Relaxed structures from a DFT study of a free-standing (100) film of 6 cation layers cut from polar orthorhombic (Pca21) HfO2; polar axis c, at +1.5% biaxial strain, bare

They can include metastable forms, forms that only their symmetry keeps from distorting, and reference structures, such as a clean host or a free molecule. Many lattices were held, and may come from another functional. Learned potentials proposed many of the starting structures, and made any amorphous part.

A bulk crystal (HfO2), relaxed in r2SCAN+rVV10 with the lattice of the film's plane held:
{"group": "Pca2_1", "cell": {"a": 5.172, "b": 5.09, "c": 5.114}, "sites": [["Hf", "4a", 0.0319, 0.2665, 0.247], ["O", "4a", 0.1342, 0.0691, 0.6039], ["O", "4a", 0.2341, 0.5377, 0.9981]]}

A film (12 Hf and 24 O atoms), relaxed in r2SCAN+rVV10:
36
Lattice="5.0899 0 0 0 5.1137 0 0 0 29.1" pbc="T T F"
O 2.176 2.962 7.021
O 4.825 0.438 7.122
Hf 3.42 1.714 7.93
Hf 0.956 4.277 8.017
O 4.757 2.937 8.747
O 2.442 0.227 8.96
O 2.4 2.683 9.622
O 0.006 0.164 9.804
Hf 3.824 3.829 10.518
Hf 1.401 1.278 10.759
O 0.255 2.884 11.429
O 2.746 0.009 11.715
O 2.708 2.552 12.16
O 0.308 0.384 12.462
Hf 1.363 3.81 13.106
Hf 3.8 1.26 13.382
O 4.851 2.973 14.024
O 2.444 5.09 14.349
O 2.444 2.533 14.751
O 4.852 0.417 15.076
Hf 3.8 3.817 15.718
Hf 1.363 1.253 15.994
O 0.309 2.942 16.639
O 2.709 5.11 16.94
O 2.747 2.567 17.385
O 0.256 0.329 17.671
Hf 1.403 3.837 18.341
Hf 3.825 1.274 18.582
O 0.009 2.721 19.296
O 2.4 0.129 19.479
O 2.445 2.786 20.14
O 4.759 0.381 20.352
Hf 0.959 1.72 21.082
Hf 3.422 4.272 21.17
O 4.828 2.996 21.977
O 2.179 0.406 22.079

A film (12 Hf and 24 O atoms), relaxed in r2SCAN+rVV10:
36
Lattice="5.0899 0 0 0 5.1137 0 0 0 29" pbc="T T F"
O 2.544 2.468 7.006
O 0.056 0.073 7.213
Hf 1.347 3.75 7.933
Hf 3.812 1.274 8.097
O 4.896 2.841 8.788
O 2.483 5.047 8.999
O 2.444 2.521 9.561
O 4.857 0.38 9.893
Hf 3.768 3.807 10.479
Hf 1.333 1.285 10.787
O 0.324 3.019 11.384
O 2.706 5.1 11.747
O 2.741 2.56 12.089
O 0.331 0.497 12.531
Hf 1.374 3.828 13.079
Hf 3.761 1.286 13.401
O 4.773 3.075 13.965
O 2.397 0.007 14.415
O 2.357 2.571 14.627
O 4.777 0.544 15.141
Hf 3.751 3.831 15.66
Hf 1.371 1.311 16.005
O 0.372 3.113 16.558
O 2.737 0.018 17.037
O 2.819 2.573 17.159
O 0.341 0.554 17.75
Hf 1.411 3.894 18.203
Hf 3.728 1.24 18.664
O 4.901 2.957 19.301
O 2.379 2.649 19.554
O 2.346 0.035 19.681
O 4.666 0.565 20.47
Hf 3.702 3.786 20.858
Hf 1.139 1.882 20.972
O 0.225 3.324 21.852
O 2.726 2.451 21.994

A film (12 Hf and 24 O atoms), relaxed in r2SCAN+rVV10:
36
Lattice="5.0899 0 0 0 5.1137 0 0 0 29.1" pbc="T T F"
O 2.522 2.513 7.011
O 0.034 0.114 7.2
Hf 1.323 3.799 7.93
Hf 3.795 1.316 8.092
O 4.883 2.877 8.79
O 2.468 5.091 8.986
O 2.431 2.564 9.576
O 4.847 0.41 9.877
Hf 3.748 3.857 10.481
Hf 1.307 1.33 10.784
O 0.284 3.046 11.394
O 2.676 0.03 11.728
O 2.695 2.6 12.127
O 0.292 0.514 12.515
Hf 1.341 3.875 13.094
Hf 3.745 1.329 13.401
O 4.778 3.083 13.983
O 2.381 0.052 14.381
O 2.381 2.609 14.72
O 4.778 0.526 15.117
Hf 3.746 3.885 15.699
Hf 1.341 1.318 16.006
O 0.293 3.07 16.586
O 2.695 0.043 16.973
O 2.677 2.587 17.373
O 0.285 0.489 17.706
Hf 1.308 3.886 18.316
Hf 3.749 1.299 18.619
O 4.849 2.966 19.223
O 2.432 0.006 19.525
O 2.47 2.533 20.115
O 4.884 0.32 20.31
Hf 3.798 3.872 21.009
Hf 1.325 1.241 21.17
O 0.036 2.67 21.901
O 2.525 5.069 22.089

A film (12 Hf and 24 O atoms), relaxed in r2SCAN+rVV10:
36
Lattice="5.0899 0 0 0 5.1137 0 0 0 29.3" pbc="T T F"
O 4.889 1.233 7.019
O 2.298 3.58 7.299
Hf 1.057 5.104 7.92
Hf 3.648 2.383 8.158
O 4.88 3.859 8.714
O 2.554 0.807 9.071
O 0.05 1.148 9.602
O 2.821 3.166 10.029
Hf 4.008 4.782 10.496
Hf 1.471 1.944 10.879
O 0.266 3.539 11.324
O 2.537 0.364 11.818
O 5.045 0.798 12.188
O 2.24 2.736 12.707
Hf 1.046 4.365 13.125
Hf 3.596 1.493 13.537
O 4.782 3.119 13.949
O 2.513 5.042 14.486
O 0.007 0.376 14.815
O 2.828 2.299 15.351
Hf 4.014 3.924 15.764
Hf 1.474 1.053 16.175
O 0.28 2.682 16.593
O 2.565 4.62 17.112
O 5.073 5.054 17.482
O 2.255 1.879 17.976
Hf 1.049 3.474 18.421
Hf 3.602 0.636 18.804
O 4.789 2.252 19.271
O 2.47 4.27 19.698
O 5.056 4.611 20.229
O 2.73 1.559 20.586
Hf 3.962 3.034 21.142
Hf 1.463 0.314 21.38
O 0.222 1.838 22.001
O 2.721 4.184 22.281
